Relaxed structures from a DFT study of the reaction OH* + aniline → NHPh* + H2O (surface group's replacement) on hydroxylated monoclinic ZrO2(-111), with 4.5 bridging OH per nm²

They can include metastable forms and reference structures, such as a clean host or a free molecule. Learned potentials proposed many of the starting structures, and made any amorphous part.

A slab (C6H19NO78Zr36), relaxed in r2SCAN+rVV10 with the first 45 atoms held:
140
Lattice="11.9703 0 0 -4.9808 11.1149 0 0 0 27.5" pbc="T T F"
H 0.136 2.003 6.001
H 6.455 5.707 6.001
H 0.808 9.414 6
H 7.439 2.711 6.131
H 1.79 6.416 6.131
H -3.862 10.115 6.135
O -0.314 2.757 6.399
O 6.005 6.461 6.4
O 0.357 10.167 6.4
O 7.946 3.331 6.665
O 2.297 7.037 6.664
O -3.355 10.739 6.665
O 10.665 0.424 7.316
O 5.014 4.129 7.315
O -0.636 7.834 7.316
O 4.149 0.677 7.63
O 8.146 0.699 7.563
Zr 9.684 2.355 7.648
O -1.501 4.382 7.631
O 2.496 4.404 7.561
Zr 4.033 6.059 7.648
O -3.155 8.109 7.562
O 4.819 8.087 7.63
Zr -1.617 9.764 7.647
Zr 3.741 2.632 8.046
Zr -1.91 6.337 8.046
Zr 4.411 10.042 8.046
Zr 6.226 0.108 8.101
Zr 0.575 3.813 8.1
Zr 6.894 7.518 8.101
O 1.751 2.014 8.175
O 8.07 5.719 8.178
O 2.42 9.424 8.178
Zr 0.501 0.4 8.405
Zr 6.821 4.106 8.405
Zr 1.17 7.811 8.405
O 5.89 2.14 8.743
O 0.24 5.845 8.743
O 6.559 9.55 8.743
O -0.659 2.231 9.026
O 5.661 5.936 9.027
O 0.01 9.641 9.027
O 8.57 3.07 9.241
O 2.919 6.775 9.241
O -2.731 10.48 9.241
O 3.79 2.998 9.998
O -1.85 6.724 9.991
O 4.468 10.433 9.976
O 6.674 0.203 10.312
O 1.039 3.895 10.331
O 7.354 7.589 10.305
O 0.247 0.32 10.544
O 6.565 4.024 10.545
O 0.908 7.719 10.543
Zr 6.236 9.434 10.836
Zr 5.55 2.034 10.851
Zr -0.092 5.739 10.857
O -1.403 4.175 11.011
O 4.921 7.87 11.021
O 4.243 0.461 11.058
Zr -0.279 2.339 11.171
Zr 6.04 6.041 11.17
Zr 0.398 9.742 11.151
Zr 8.621 3.566 11.255
Zr 2.973 7.252 11.251
Zr -2.688 10.943 11.286
O 9.741 1.739 11.413
O 4.086 5.424 11.405
O -1.548 9.134 11.434
Zr 8.426 0.169 11.562
Zr 2.777 3.859 11.607
Zr -2.878 7.572 11.585
O 2.471 9.28 11.841
O 1.781 1.849 11.917
O 8.105 5.59 11.891
O 7.304 2.007 12.106
O 1.652 5.699 12.121
O -4.009 9.388 12.071
O 5.209 10.32 12.406
O 4.555 2.908 12.461
O -1.105 6.604 12.462
O -0.235 2.839 13.195
O 6.091 6.49 13.196
O 0.491 10.221 13.171
O 8.989 3.677 13.395
O 3.349 7.361 13.388
O -2.353 10.999 13.491
O 8.102 0.047 13.661
O 2.431 3.753 13.708
O -3.18 7.479 13.707
Zr 1.496 1.761 14.041
Zr 7.836 5.487 14.032
Zr 2.234 9.17 13.987
O 0.932 7.599 14.247
O 0.251 0.162 14.33
Zr 7.794 2.096 14.304
O 6.594 3.883 14.317
Zr 2.103 5.788 14.333
Zr 5.247 10.666 14.343
Zr 4.591 3.265 14.413
Zr -1.057 7.016 14.406
Zr -3.573 9.448 14.408
O 6.405 8.853 14.693
Zr -0.568 10.975 14.738
O 5.868 1.471 14.821
O 9.828 1.527 14.777
Zr -1.348 3.569 14.789
O 4.178 5.218 14.798
Zr 4.963 7.253 14.776
O 0.174 5.231 14.876
O 3.32 1.714 15.042
O -1.467 9.01 14.958
O -2.327 5.491 15.118
O 3.976 9.189 15.132
O 1.195 9.953 15.727
O 0.365 2.591 15.759
O 6.725 6.313 15.776
O 8.673 3.149 16.038
O 2.99 6.858 16.03
H 1.753 10.59 16.185
H 0.914 3.154 16.316
H 7.249 6.963 16.26
H 8.222 3.912 16.417
H 2.541 7.631 16.392
O -3.509 9.742 16.45
H -4.343 10.034 16.829
N -1.054 11.029 17.146
H -1.947 10.511 17.171
H 5.937 1.635 17.489
H -0.314 10.468 17.552
C 3.831 1.231 17.675
C 4.962 2.048 17.72
H 5.709 4.045 17.947
H 1.709 1.136 17.953
C 2.588 1.77 17.987
C 4.83 3.41 17.964
C 3.575 3.964 18.211
C 2.465 3.129 18.256
H 3.47 5.031 18.36
H 1.489 3.539 18.494

A slab (C6H19NO78Zr36), relaxed in r2SCAN+rVV10 with the first 45 atoms held:
140
Lattice="11.9703 0 0 -4.9808 11.1149 0 0 0 27.5" pbc="T T F"
H 0.136 2.003 6.001
H 6.455 5.707 6.001
H 0.808 9.414 6
H 7.439 2.711 6.131
H 1.79 6.416 6.131
H -3.862 10.115 6.135
O -0.314 2.757 6.399
O 6.005 6.461 6.4
O 0.357 10.167 6.4
O 7.946 3.331 6.665
O 2.297 7.037 6.664
O -3.355 10.739 6.665
O 10.665 0.424 7.316
O 5.014 4.129 7.315
O -0.636 7.834 7.316
O 4.149 0.677 7.63
O 8.146 0.699 7.563
Zr 9.684 2.355 7.648
O -1.501 4.382 7.631
O 2.496 4.404 7.561
Zr 4.033 6.059 7.648
O -3.155 8.109 7.562
O 4.819 8.087 7.63
Zr -1.617 9.764 7.647
Zr 3.741 2.632 8.046
Zr -1.91 6.337 8.046
Zr 4.411 10.042 8.046
Zr 6.226 0.108 8.101
Zr 0.575 3.813 8.1
Zr 6.894 7.518 8.101
O 1.751 2.014 8.175
O 8.07 5.719 8.178
O 2.42 9.424 8.178
Zr 0.501 0.4 8.405
Zr 6.821 4.106 8.405
Zr 1.17 7.811 8.405
O 5.89 2.14 8.743
O 0.24 5.845 8.743
O 6.559 9.55 8.743
O -0.659 2.231 9.026
O 5.661 5.936 9.027
O 0.01 9.641 9.027
O 8.57 3.07 9.241
O 2.919 6.775 9.241
O -2.731 10.48 9.241
O 3.793 3.004 9.995
O -1.851 6.724 9.993
O 4.47 10.437 9.975
O 6.675 0.202 10.311
O 1.038 3.898 10.328
O 7.355 7.592 10.307
O 0.246 0.32 10.546
O 6.566 4.026 10.545
O 0.908 7.719 10.543
Zr 6.236 9.435 10.836
Zr 5.553 2.035 10.85
Zr -0.093 5.739 10.856
O 4.244 0.463 11.047
O -1.405 4.175 11.005
O 4.92 7.868 11.011
Zr -0.279 2.34 11.172
Zr 6.04 6.044 11.17
Zr 0.396 9.744 11.152
Zr 8.621 3.566 11.257
Zr 2.974 7.254 11.25
Zr -2.687 10.948 11.281
O 9.744 1.737 11.421
O 4.09 5.426 11.41
O -1.55 9.134 11.433
Zr 8.424 0.168 11.562
Zr 2.777 3.861 11.602
Zr -2.877 7.574 11.59
O 2.467 9.281 11.841
O 1.786 1.857 11.906
O 8.104 5.591 11.895
O 7.304 2.006 12.105
O 1.653 5.698 12.12
O -4.007 9.391 12.077
O 5.189 10.291 12.407
O 4.553 2.904 12.457
O -1.105 6.602 12.465
O -0.226 2.863 13.188
O 6.096 6.514 13.199
O 0.484 10.222 13.173
O 8.995 3.677 13.393
O 3.35 7.357 13.387
O -2.333 11.01 13.469
O 8.103 0.051 13.666
O 2.436 3.751 13.708
O -3.175 7.49 13.713
Zr 1.508 1.764 14.028
Zr 7.843 5.492 14.033
Zr 2.234 9.171 13.986
O 0.227 0.187 14.202
O 0.932 7.598 14.248
Zr 7.79 2.097 14.313
O 6.597 3.888 14.296
Zr 2.107 5.79 14.328
Zr 5.243 10.671 14.338
Zr 4.6 3.259 14.408
Zr -1.057 7.019 14.408
Zr -3.573 9.486 14.39
Zr -0.575 10.969 14.749
O 5.863 1.48 14.816
O 9.836 1.527 14.782
Zr -1.349 3.567 14.781
O 4.18 5.216 14.804
Zr 4.968 7.255 14.78
O 6.434 8.879 14.755
O 0.185 5.225 14.894
O -1.481 9.004 14.984
O 3.322 1.709 15.052
O -2.321 5.495 15.115
O 3.983 9.177 15.119
O 1.203 9.953 15.712
O 0.384 2.581 15.768
O 6.719 6.302 15.775
O 8.682 3.156 16.025
O 2.992 6.851 16.031
H 0.881 3.258 16.24
H 1.717 10.621 16.178
H 7.232 6.938 16.286
O -3.401 10.226 16.321
H 8.199 3.885 16.431
H 2.543 7.622 16.398
H -4.155 10.764 16.582
H -1.904 11.049 17.195
N -0.879 11.11 17.174
H 3.018 2.415 17.404
H -0.483 10.241 17.513
C 4.713 1.143 17.726
C 4.057 2.377 17.706
C 4.745 3.54 18.033
H 4.235 4.496 17.978
C 6.031 1.083 18.178
H 6.53 0.122 18.254
C 6.082 3.482 18.42
C 6.709 2.247 18.519
H 6.618 4.392 18.659
H 7.742 2.185 18.838

A slab (C6H19NO78Zr36), relaxed in r2SCAN+rVV10 with the first 45 atoms held:
140
Lattice="11.9703 0 0 -4.9808 11.1149 0 0 0 27.5" pbc="T T F"
H 0.136 2.003 6.001
H 6.455 5.707 6.001
H 0.808 9.414 6
H 7.439 2.711 6.131
H 1.79 6.416 6.131
H -3.862 10.115 6.135
O -0.314 2.757 6.399
O 6.005 6.461 6.4
O 0.357 10.167 6.4
O 7.946 3.331 6.665
O 2.297 7.037 6.664
O -3.355 10.739 6.665
O 10.665 0.424 7.316
O 5.014 4.129 7.315
O -0.636 7.834 7.316
O 4.149 0.677 7.63
O 8.146 0.699 7.563
Zr 9.684 2.355 7.648
O -1.501 4.382 7.631
O 2.496 4.404 7.561
Zr 4.033 6.059 7.648
O -3.155 8.109 7.562
O 4.819 8.087 7.63
Zr -1.617 9.764 7.647
Zr 3.741 2.632 8.046
Zr -1.91 6.337 8.046
Zr 4.411 10.042 8.046
Zr 6.226 0.108 8.101
Zr 0.575 3.813 8.1
Zr 6.894 7.518 8.101
O 1.751 2.014 8.175
O 8.07 5.719 8.178
O 2.42 9.424 8.178
Zr 0.501 0.4 8.405
Zr 6.821 4.106 8.405
Zr 1.17 7.811 8.405
O 5.89 2.14 8.743
O 0.24 5.845 8.743
O 6.559 9.55 8.743
O -0.659 2.231 9.026
O 5.661 5.936 9.027
O 0.01 9.641 9.027
O 8.57 3.07 9.241
O 2.919 6.775 9.241
O -2.731 10.48 9.241
O 3.798 3.013 9.987
O -1.855 6.719 9.99
O 4.468 10.42 9.989
O 6.685 0.194 10.315
O 1.032 3.904 10.322
O 7.36 7.606 10.324
O 0.241 0.313 10.546
O 6.562 4.02 10.546
O 0.912 7.727 10.545
Zr 5.562 2.03 10.844
Zr 6.236 9.438 10.845
Zr -0.1 5.745 10.86
O 4.245 0.465 11.009
O -1.406 4.166 11.019
O 4.918 7.874 11.009
Zr -0.283 2.342 11.171
Zr 6.041 6.046 11.167
Zr 0.385 9.75 11.167
Zr 8.619 3.552 11.263
Zr 2.972 7.261 11.256
Zr -2.683 10.971 11.26
O 9.741 1.722 11.416
O 4.093 5.43 11.416
O -1.559 9.143 11.421
Zr 8.425 0.158 11.582
Zr 2.774 3.864 11.579
Zr -2.858 7.564 11.604
O 1.771 1.879 11.882
O 8.099 5.576 11.887
O 2.446 9.284 11.881
O 7.298 1.99 12.108
O 1.657 5.705 12.115
O -3.994 9.405 12.118
O 4.539 2.877 12.441
O 5.21 10.288 12.442
O -1.107 6.594 12.452
O -0.238 2.818 13.204
O 6.088 6.532 13.192
O 0.454 10.256 13.194
O 8.984 3.642 13.398
O 3.346 7.37 13.39
O -2.311 11.093 13.396
O 8.094 0.048 13.687
O 2.447 3.752 13.68
O -3.215 7.454 13.713
Zr 1.518 1.792 14.029
Zr 7.841 5.475 14.015
Zr 2.194 9.19 14.01
O 0.268 0.175 14.26
Zr 7.76 2.078 14.327
O 6.577 3.879 14.268
Zr 2.109 5.789 14.31
O 0.946 7.591 14.276
Zr -3.539 9.5 14.314
Zr 4.591 3.259 14.379
Zr -1.053 6.967 14.445
Zr 5.268 10.674 14.38
O -1.467 8.96 14.744
O 9.829 1.51 14.813
Zr -1.35 3.538 14.798
O 0.192 5.175 14.795
O 4.174 5.215 14.807
Zr 4.969 7.246 14.781
Zr -0.689 10.962 14.77
O 5.835 1.479 14.869
O 6.511 8.899 14.881
O 3.314 1.767 15.13
O -2.342 5.442 15.096
O 3.988 9.181 15.117
O 0.383 2.554 15.76
O 6.715 6.275 15.77
O 1.037 9.943 15.793
O 8.603 3.119 16.041
O 3.051 6.89 16.027
O -2.65 10.525 16.051
H 7.211 6.979 16.203
H 1.547 10.603 16.277
H 1.87 0.162 16.443
H 0.837 3.105 16.409
H 8.122 3.871 16.406
H 2.678 7.718 16.351
N -0.675 7.228 16.918
H 0.108 7.878 16.925
H -1.496 7.743 17.219
H 9.441 5.523 17.728
C -0.449 6.046 17.674
H 1.69 6.27 17.744
C -1.525 5.22 17.999
C 0.843 5.648 18.006
C -1.306 4.001 18.629
C 1.055 4.427 18.636
H 9.82 3.361 18.851
C -0.014 3.594 18.947
H 2.069 4.129 18.882
H 0.155 2.638 19.425

A slab (C6H19NO78Zr36), relaxed in r2SCAN+rVV10 with the first 45 atoms held:
140
Lattice="11.9703 0 0 -4.9808 11.1149 0 0 0 27.5" pbc="T T F"
H 0.136 2.003 6.001
H 6.455 5.707 6.001
H 0.808 9.414 6
H 7.439 2.71 6.131
H 1.79 6.416 6.131
H -3.862 10.115 6.135
O -0.314 2.757 6.399
O 6.005 6.461 6.4
O 0.357 10.167 6.4
O 7.946 3.331 6.665
O 2.297 7.037 6.664
O -3.355 10.739 6.665
O 10.665 0.424 7.316
O 5.014 4.129 7.315
O -0.636 7.834 7.316
O 4.15 0.677 7.63
O 8.146 0.699 7.563
Zr 9.684 2.355 7.648
O -1.501 4.382 7.631
O 2.496 4.404 7.561
Zr 4.033 6.059 7.648
O -3.154 8.109 7.562
O 4.819 8.087 7.63
Zr -1.617 9.764 7.648
Zr 3.741 2.632 8.046
Zr -1.91 6.337 8.046
Zr 4.411 10.042 8.046
Zr 6.226 0.108 8.101
Zr 0.575 3.813 8.1
Zr 6.894 7.518 8.101
O 1.75 2.014 8.175
O 8.07 5.719 8.178
O 2.42 9.424 8.178
Zr 0.501 0.4 8.405
Zr 6.821 4.106 8.405
Zr 1.17 7.811 8.405
O 5.89 2.14 8.743
O 0.24 5.845 8.743
O 6.559 9.55 8.743
O -0.659 2.231 9.026
O 5.661 5.936 9.027
O 0.01 9.641 9.027
O 8.57 3.07 9.241
O 2.919 6.775 9.241
O -2.731 10.48 9.24
O 3.8 3.017 9.985
O -1.855 6.722 9.991
O 4.467 10.42 9.989
O 6.686 0.193 10.315
O 1.031 3.905 10.318
O 7.361 7.607 10.325
O 0.24 0.311 10.545
O 6.563 4.021 10.547
O 0.913 7.729 10.545
Zr 5.563 2.029 10.843
Zr 6.235 9.438 10.845
Zr -0.102 5.745 10.86
O 4.245 0.465 11.004
O -1.409 4.167 11.01
O 4.918 7.874 11.008
Zr -0.285 2.342 11.162
Zr 6.041 6.048 11.172
Zr 0.386 9.75 11.168
Zr 8.617 3.555 11.264
Zr 2.971 7.263 11.258
Zr -2.682 10.969 11.256
O 9.74 1.722 11.416
O 4.095 5.433 11.422
O -1.558 9.142 11.424
Zr 8.425 0.158 11.583
Zr 2.773 3.866 11.574
Zr -2.858 7.562 11.607
O 1.773 1.88 11.871
O 8.095 5.579 11.893
O 2.446 9.285 11.885
O 7.298 1.987 12.11
O 1.657 5.705 12.108
O -3.995 9.404 12.122
O 4.536 2.876 12.437
O 5.206 10.286 12.442
O -1.107 6.585 12.459
O -0.227 2.832 13.189
O 6.09 6.544 13.202
O 0.455 10.267 13.191
O 8.989 3.642 13.392
O 3.353 7.377 13.396
O -2.315 11.096 13.387
O 8.095 0.047 13.694
O 2.445 3.756 13.674
O -3.208 7.459 13.714
Zr 1.52 1.787 14.01
Zr 7.847 5.482 14.029
Zr 2.194 9.188 14.015
O 6.584 3.874 14.242
O 0.935 7.593 14.229
O 0.261 0.185 14.254
Zr 7.764 2.084 14.33
Zr 2.11 5.79 14.303
Zr -3.548 9.504 14.318
Zr 4.598 3.272 14.371
Zr 5.262 10.669 14.38
Zr -1.058 6.987 14.452
O 9.837 1.513 14.803
Zr -1.351 3.535 14.776
O 4.173 5.224 14.802
Zr 4.975 7.247 14.79
O -1.481 8.976 14.755
Zr -0.689 10.982 14.758
O 5.84 1.487 14.875
O 0.217 5.171 14.866
O 6.5 8.911 14.866
O 3.32 1.783 15.11
O -2.322 5.439 15.085
O 3.98 9.172 15.132
O 0.395 2.562 15.768
O 6.703 6.249 15.754
O 1.012 9.94 15.796
O 8.644 3.138 16.036
O 2.969 6.851 16.042
O -2.652 10.589 16.032
H 0.916 3.234 16.22
H 1.525 10.583 16.299
H 1.879 0.237 16.413
H 8.211 3.896 16.445
H 7.217 6.741 16.406
H 2.57 7.654 16.396
N -0.484 7.272 16.85
H -0.218 8.254 16.866
H 0.323 6.683 17.019
H -2.529 8.866 17.424
C -1.599 6.94 17.657
C -2.629 7.864 17.832
H -0.922 4.935 18.036
C -1.726 5.653 18.177
C 8.189 7.486 18.512
H 7.395 8.213 18.65
C 9.087 5.284 18.847
C 8.049 6.196 19.014
H 8.995 4.276 19.233
H 7.145 5.905 19.533

A slab (C6H17NO77Zr36), relaxed in r2SCAN+rVV10 with the first 45 atoms held:
137
Lattice="11.9703 0 0 -4.9808 11.1149 0 0 0 27.5" pbc="T T F"
H 0.136 2.003 6.001
H 6.455 5.707 6.001
H 0.808 9.414 6
H 7.439 2.711 6.131
H 1.79 6.416 6.131
H -3.862 10.115 6.135
O -0.314 2.757 6.399
O 6.005 6.461 6.4
O 0.357 10.167 6.4
O 7.946 3.331 6.665
O 2.297 7.037 6.664
O -3.355 10.739 6.665
O 10.665 0.424 7.316
O 5.014 4.129 7.315
O -0.636 7.834 7.316
O 4.149 0.677 7.63
O 8.146 0.699 7.563
Zr 9.684 2.355 7.648
O -1.501 4.382 7.631
O 2.496 4.404 7.561
Zr 4.033 6.059 7.648
O -3.155 8.109 7.562
O 4.819 8.087 7.63
Zr -1.617 9.764 7.647
Zr 3.741 2.632 8.046
Zr -1.91 6.337 8.046
Zr 4.411 10.042 8.046
Zr 6.226 0.108 8.101
Zr 0.575 3.813 8.1
Zr 6.894 7.518 8.101
O 1.751 2.014 8.175
O 8.07 5.719 8.178
O 2.42 9.424 8.178
Zr 0.501 0.4 8.405
Zr 6.821 4.106 8.405
Zr 1.17 7.811 8.405
O 5.89 2.14 8.743
O 0.24 5.845 8.743
O 6.559 9.55 8.743
O -0.659 2.231 9.026
O 5.661 5.936 9.027
O 0.01 9.641 9.027
O 8.57 3.07 9.241
O 2.919 6.775 9.241
O -2.731 10.48 9.241
O 3.794 3.001 9.997
O -1.846 6.731 9.988
O 4.461 10.43 9.982
O 6.683 0.199 10.311
O 1.04 3.895 10.328
O 7.347 7.593 10.305
O 0.245 0.325 10.543
O 6.564 4.02 10.547
O 0.912 7.719 10.54
Zr 5.557 2.029 10.849
Zr 6.226 9.442 10.847
Zr -0.092 5.737 10.858
O 4.244 0.462 11.03
O -1.404 4.178 11.007
O 4.917 7.87 11.032
Zr 0.4 9.739 11.126
Zr -0.278 2.341 11.178
Zr 6.042 6.04 11.167
Zr 8.621 3.568 11.257
Zr 2.973 7.247 11.257
Zr -2.69 10.957 11.279
O 9.741 1.744 11.418
O 4.086 5.418 11.408
O -1.541 9.142 11.442
Zr 8.434 0.167 11.584
Zr 2.774 3.852 11.605
Zr -2.878 7.579 11.576
O 1.78 1.856 11.917
O 8.107 5.597 11.883
O 2.459 9.276 11.867
O 7.306 2.002 12.114
O 1.651 5.692 12.123
O -4.003 9.396 12.058
O 5.204 10.331 12.426
O 4.548 2.875 12.466
O -1.105 6.614 12.454
O 0.493 10.277 13.141
O -0.213 2.867 13.193
O 6.083 6.468 13.192
O 8.988 3.695 13.393
O 3.336 7.352 13.393
O -2.347 11.027 13.469
O 8.09 0.042 13.692
O 2.449 3.736 13.713
O -3.172 7.489 13.694
Zr 7.837 5.493 14.031
Zr 2.237 9.172 14.011
Zr 1.51 1.775 14.065
O 0.251 0.164 14.29
Zr 7.795 2.107 14.313
O 6.59 3.885 14.31
Zr 2.09 5.782 14.34
O 0.918 7.625 14.251
Zr 4.592 3.25 14.41
Zr -1.07 7.026 14.397
Zr -3.607 9.459 14.382
Zr 5.245 10.68 14.389
O 6.402 8.829 14.608
O 9.827 1.55 14.732
Zr -0.559 10.965 14.66
Zr -1.343 3.585 14.781
O 4.18 5.202 14.808
O 0.152 5.25 14.807
Zr 4.96 7.234 14.767
O 5.867 1.487 14.851
O -1.492 9.05 14.978
O 3.335 1.678 15.137
O -2.333 5.513 15.123
O 3.969 9.171 15.142
O 0.381 2.633 15.724
O 1.099 9.987 15.739
O 6.724 6.325 15.764
O 8.696 3.157 16.032
O 2.97 6.839 16.02
H 1.624 10.638 16.216
H 7.242 6.96 16.275
H 8.251 3.907 16.443
H 2.52 7.591 16.422
H 0.321 2.081 16.517
N -3.568 9.847 16.528
H 5.756 9.651 16.723
H -2.626 9.843 16.903
C 6.171 10.519 17.222
C -4.394 10.65 17.282
H 9.236 0.144 17.824
C 10.31 0.279 17.899
C 1.091 0.554 18.118
H 2.166 0.679 18.199
C 10.826 1.308 18.677
C 0.241 1.415 18.799
H 10.17 1.998 19.19
H 0.668 2.197 19.417

A slab (C6H17NO77Zr36), relaxed in r2SCAN+rVV10 with the first 45 atoms held:
137
Lattice="11.9703 0 0 -4.9808 11.1149 0 0 0 27.5" pbc="T T F"
H 0.136 2.003 6.001
H 6.455 5.707 6.001
H 0.808 9.414 6
H 7.439 2.711 6.131
H 1.79 6.416 6.131
H -3.862 10.115 6.135
O -0.314 2.757 6.399
O 6.005 6.461 6.4
O 0.357 10.167 6.4
O 7.946 3.331 6.665
O 2.297 7.037 6.664
O -3.355 10.739 6.665
O 10.665 0.424 7.316
O 5.014 4.129 7.315
O -0.636 7.834 7.316
O 4.149 0.677 7.63
O 8.146 0.699 7.563
Zr 9.684 2.355 7.648
O -1.501 4.382 7.631
O 2.496 4.404 7.561
Zr 4.033 6.059 7.648
O -3.155 8.109 7.562
O 4.819 8.087 7.63
Zr -1.617 9.764 7.647
Zr 3.741 2.632 8.046
Zr -1.91 6.337 8.046
Zr 4.411 10.042 8.046
Zr 6.226 0.108 8.101
Zr 0.575 3.813 8.1
Zr 6.894 7.518 8.101
O 1.751 2.014 8.175
O 8.07 5.719 8.178
O 2.42 9.424 8.178
Zr 0.501 0.4 8.405
Zr 6.821 4.106 8.405
Zr 1.17 7.811 8.405
O 5.89 2.14 8.743
O 0.24 5.845 8.743
O 6.559 9.55 8.743
O -0.659 2.231 9.026
O 5.661 5.936 9.027
O 0.01 9.641 9.027
O 8.57 3.07 9.241
O 2.919 6.775 9.241
O -2.731 10.48 9.241
O 3.794 2.999 9.997
O -1.845 6.73 9.988
O 4.46 10.431 9.981
O 6.684 0.2 10.312
O 1.04 3.894 10.328
O 7.346 7.593 10.307
O 0.246 0.325 10.542
O 6.564 4.019 10.548
O 0.912 7.72 10.541
Zr 5.56 2.028 10.848
Zr -0.092 5.737 10.857
Zr 6.222 9.445 10.851
O 4.246 0.46 11.031
O -1.403 4.178 11.009
O 4.915 7.871 11.033
Zr 0.402 9.741 11.13
Zr -0.279 2.338 11.176
Zr 6.04 6.041 11.168
Zr 8.621 3.567 11.255
Zr 2.972 7.248 11.257
Zr -2.686 10.953 11.275
O 9.74 1.746 11.413
O 4.082 5.418 11.403
O -1.538 9.139 11.442
Zr 8.439 0.166 11.588
Zr 2.775 3.854 11.601
Zr -2.878 7.577 11.573
O 1.786 1.853 11.912
O 8.108 5.597 11.879
O 2.455 9.279 11.868
O 7.307 2.001 12.117
O 1.648 5.691 12.123
O -3.997 9.398 12.052
O 5.2 10.337 12.425
O 4.548 2.878 12.464
O -1.104 6.606 12.461
O -0.215 2.856 13.193
O 6.077 6.453 13.191
O 0.483 10.272 13.154
O 8.986 3.695 13.391
O 3.335 7.346 13.391
O -2.328 11.027 13.473
O 8.091 0.043 13.699
O 2.443 3.738 13.713
O -3.172 7.492 13.689
Zr 1.52 1.764 14.046
Zr 7.831 5.495 14.022
Zr 2.232 9.17 14.01
O 0.914 7.618 14.241
O 0.262 0.169 14.256
Zr 7.797 2.103 14.315
O 6.595 3.882 14.319
Zr 2.099 5.786 14.332
Zr 4.594 3.252 14.407
Zr -1.069 7.03 14.402
Zr -3.605 9.463 14.367
Zr 5.238 10.666 14.406
O 6.385 8.831 14.544
O 9.839 1.557 14.725
Zr -0.555 10.965 14.683
Zr -1.346 3.587 14.77
O 4.174 5.198 14.812
Zr 4.961 7.25 14.78
O 5.864 1.486 14.852
O 0.165 5.248 14.86
O -1.509 9.048 15.002
O 3.328 1.691 15.142
O -2.33 5.51 15.115
O 3.959 9.158 15.125
O 0.371 2.592 15.747
O 6.729 6.326 15.749
O 1.103 9.972 15.742
O 8.703 3.15 16.038
O 2.971 6.839 16.023
H 7.222 6.988 16.248
H 1.646 10.574 16.262
H 0.874 3.078 16.406
H 8.251 3.9 16.442
H 2.543 7.601 16.429
H 11.59 0.605 16.54
N -3.754 9.607 16.534
H -3.09 9.004 17.011
C 6.204 10.856 17.057
C 7.027 9.718 17.227
H 9.357 0.741 17.528
C 4.956 10.946 17.67
C 6.541 8.707 18.08
H 7.161 7.835 18.276
C 4.475 9.912 18.462
C 5.289 8.801 18.672
H 3.5 9.974 18.931
H 4.944 7.992 19.305

A slab (C6H17NO77Zr36), relaxed in r2SCAN+rVV10 with the first 45 atoms held:
137
Lattice="11.9703 0 0 -4.9808 11.1149 0 0 0 27.5" pbc="T T F"
H 0.136 2.003 6.001
H 6.455 5.707 6.001
H 0.808 9.414 6
H 7.439 2.71 6.131
H 1.79 6.416 6.131
H -3.862 10.115 6.135
O -0.314 2.757 6.399
O 6.005 6.461 6.4
O 0.357 10.167 6.4
O 7.946 3.331 6.665
O 2.297 7.037 6.664
O -3.355 10.739 6.665
O 10.665 0.424 7.316
O 5.014 4.129 7.315
O -0.636 7.834 7.316
O 4.15 0.677 7.63
O 8.146 0.699 7.563
Zr 9.684 2.355 7.648
O -1.501 4.382 7.631
O 2.496 4.404 7.561
Zr 4.033 6.059 7.648
O -3.154 8.109 7.562
O 4.819 8.087 7.63
Zr -1.617 9.764 7.648
Zr 3.741 2.632 8.046
Zr -1.91 6.337 8.046
Zr 4.411 10.042 8.046
Zr 6.226 0.108 8.101
Zr 0.575 3.813 8.1
Zr 6.894 7.518 8.101
O 1.75 2.014 8.175
O 8.07 5.719 8.178
O 2.42 9.424 8.178
Zr 0.501 0.4 8.405
Zr 6.821 4.106 8.405
Zr 1.17 7.811 8.405
O 5.89 2.14 8.743
O 0.24 5.845 8.743
O 6.559 9.55 8.743
O -0.659 2.231 9.026
O 5.661 5.936 9.027
O 0.01 9.641 9.027
O 8.57 3.07 9.241
O 2.919 6.775 9.241
O -2.731 10.48 9.24
O 3.793 3.009 9.989
O -1.853 6.713 9.99
O 4.468 10.416 9.99
O 6.683 0.194 10.316
O 1.034 3.901 10.318
O 7.36 7.611 10.324
O 0.244 0.312 10.545
O 6.558 4.016 10.545
O 0.91 7.722 10.547
Zr 5.56 2.03 10.845
Zr -0.087 5.733 10.846
Zr 6.229 9.44 10.845
O 4.243 0.464 11.02
O -1.404 4.167 11.018
O 4.92 7.873 11.02
Zr -0.287 2.339 11.168
Zr 6.038 6.041 11.173
Zr 0.39 9.746 11.17
Zr 8.616 3.554 11.263
Zr 2.97 7.258 11.262
Zr -2.678 10.969 11.261
O 9.738 1.724 11.41
O 4.089 5.427 11.416
O -1.563 9.138 11.413
Zr 8.423 0.158 11.586
Zr 2.772 3.862 11.588
Zr -2.87 7.56 11.589
O 1.766 1.876 11.887
O 8.095 5.573 11.881
O 2.462 9.278 11.875
O 7.298 1.989 12.111
O 1.65 5.701 12.115
O -3.994 9.409 12.131
O 4.532 2.877 12.442
O -1.111 6.577 12.447
O 5.23 10.318 12.44
O -0.243 2.81 13.203
O 6.08 6.51 13.196
O 0.48 10.252 13.175
O 8.985 3.646 13.394
O 3.343 7.368 13.4
O -2.342 11.095 13.421
O 8.1 0.045 13.686
O 2.433 3.754 13.69
O -3.23 7.433 13.687
Zr 1.506 1.788 14.035
Zr 7.835 5.473 14.029
Zr 2.198 9.186 14.018
Zr 7.765 2.079 14.326
O 6.578 3.866 14.255
Zr 2.113 5.792 14.334
O 0.936 7.587 14.282
Zr -3.526 9.473 14.29
O 0.292 0.16 14.398
Zr 4.588 3.262 14.381
Zr -1.059 6.962 14.385
Zr 5.271 10.661 14.384
O -1.456 8.953 14.588
O 9.833 1.511 14.807
Zr -1.362 3.536 14.796
O 4.178 5.213 14.798
Zr 4.978 7.25 14.788
O 6.482 8.875 14.786
Zr -0.66 10.985 14.769
O 5.835 1.487 14.865
O 0.192 5.195 14.873
O 3.303 1.764 15.119
O -2.332 5.451 15.104
O 3.987 9.182 15.132
O 0.381 2.591 15.779
O 6.706 6.257 15.758
O 1.049 9.959 15.761
O 8.64 3.139 16.035
O 3.012 6.846 16.039
H 0.889 3.249 16.266
N -2.386 10.506 16.276
H 1.549 10.562 16.32
H 8.19 3.897 16.427
H 7.22 6.805 16.366
H 2.567 7.608 16.425
H 2.03 0.173 16.601
H -0.63 8.609 16.971
C -2.634 9.387 17.083
C -1.638 8.412 17.321
H 7.291 9.906 17.5
C -3.903 9.161 17.647
C -1.925 7.259 18.035
H -1.139 6.529 18.201
C 7.794 8.008 18.375
C 8.772 7.037 18.556
H 6.805 7.868 18.798
H 8.554 6.133 19.111
